Relaxed crystal structures

BaV4O9 (P2/c), relaxed in HSE06:
{"group": "P2/c", "cell": {"a": 7.842, "b": 4.98, "c": 9.293, "beta": 110.75}, "sites": [["Ba", "2e", 0, 0.1886, 0.25], ["V", "4g", 0.3113, 0.2562, 0.6555], ["V", "4g", 0.4331, 0.2492, 0.0503], ["O", "2f", 0.5, 0.4549, 0.25], ["O", "4g", 0.1154, 0.3523, 0.6554], ["O", "4g", 0.2425, 0.093, 0.0593], ["O", "4g", 0.335, 0.4076, 0.47], ["O", "4g", 0.4213, 0.0785, 0.8565]]}

Ba2V3O9 (P21), relaxed in HSE06:
{"group": "P2_1", "cell": {"a": 8.444, "b": 5.872, "c": 9.379, "beta": 114.61}, "sites": [["Ba", "2a", 0.211, 0, 0.0905], ["Ba", "2a", 0.1955, 0.5379, 0.7306], ["V", "2a", 0.0905, 0.4998, 0.3058], ["V", "2a", 0.4966, 0.5072, 0.1885], ["V", "2a", 0.4774, 0.2288, 0.4902], ["O", "2a", 0.016, 0.739, 0.2031], ["O", "2a", 0.0232, 0.2851, 0.1758], ["O", "2a", 0.0023, 0.9561, 0.5729], ["O", "2a", 0.2948, 0.5131, 0.0491], ["O", "2a", 0.3265, 0.5058, 0.4194], ["O", "2a", 0.3413, 0.0164, 0.4219], ["O", "2a", 0.3632, 0.9917, 0.8925], ["O", "2a", 0.4748, 0.7621, 0.698], ["O", "2a", 0.4693, 0.2542, 0.6985]]}

BaV8O16 (P-1), relaxed in HSE06:
{"group": "P-1", "cell": {"a": 5.902, "b": 7.169, "c": 7.169, "alpha": 89.64, "beta": 77.65, "gamma": 77.17}, "sites": [["Ba", "1a", 0, 0, 0], ["V", "2i", 0.0766, 0.502, 0.1812], ["V", "2i", 0.1666, 0.8077, 0.5091], ["V", "2i", 0.3389, 0.1742, 0.4639], ["V", "2i", 0.4286, 0.4849, 0.8142], ["O", "2i", 0.0398, 0.2997, 0.6291], ["O", "2i", 0.157, 0.0397, 0.3548], ["O", "2i", 0.1585, 0.6398, 0.7236], ["O", "2i", 0.1731, 0.3587, 0.9527], ["O", "2i", 0.3214, 0.6391, 0.0529], ["O", "2i", 0.3321, 0.3723, 0.2874], ["O", "2i", 0.3622, 0.9511, 0.6411], ["O", "2i", 0.4955, 0.6854, 0.3761]]}

V6O11 (P-1), relaxed in HSE06:
{"group": "P-1", "cell": {"a": 5.503, "b": 6.956, "c": 9.561, "alpha": 89.49, "beta": 80.1, "gamma": 71.4}, "sites": [["V", "2i", 0.1796, 0.2982, 0.0657], ["V", "2i", 0.1923, 0.7939, 0.0603], ["V", "2i", 0.2503, 0.3594, 0.4092], ["V", "2i", 0.2121, 0.8694, 0.4201], ["V", "2i", 0.3039, 0.9439, 0.7573], ["V", "2i", 0.2978, 0.4274, 0.7478], ["O", "2i", 0.0061, 0.5963, 0.1086], ["O", "2i", 0.0476, 0.9231, 0.2437], ["O", "2i", 0.1093, 0.1448, 0.4675], ["O", "2i", 0.1256, 0.4812, 0.6134], ["O", "2i", 0.1845, 0.7016, 0.8563], ["O", "2i", 0.2075, 0.0426, 0.9684], ["O", "2i", 0.347, 0.2412, 0.2108], ["O", "2i", 0.3691, 0.5861, 0.3475], ["O", "2i", 0.39, 0.8052, 0.5828], ["O", "2i", 0.4387, 0.1369, 0.7046], ["O", "2i", 0.4894, 0.3197, 0.9311]]}

Ba2VO4 (P21/c), relaxed in HSE06:
{"group": "P2_1/c", "cell": {"a": 6.145, "b": 7.67, "c": 11.642, "beta": 117.57}, "sites": [["Ba", "4e", 0.0235, 0.005, 0.3018], ["Ba", "4e", 0.3119, 0.6595, 0.5726], ["V", "4e", 0.3413, 0.2195, 0.5821], ["O", "4e", 0.1434, 0.1767, 0.1345], ["O", "4e", 0.2552, 0.1758, 0.9286], ["O", "4e", 0.2838, 0.5058, 0.0784], ["O", "4e", 0.3366, 0.7453, 0.3279]]}

Ba3VO5 (I4/mcm), relaxed in HSE06:
{"group": "I4/mcm", "cell": {"a": 7.282, "c": 11.834}, "sites": [["Ba", "4a", 0, 0, 0.25], ["Ba", "8h", 0.1814, 0.6814, 0], ["V", "4b", 0, 0.5, 0.25], ["O", "4c", 0, 0, 0], ["O", "16l", 0.1348, 0.6348, 0.3438]]}
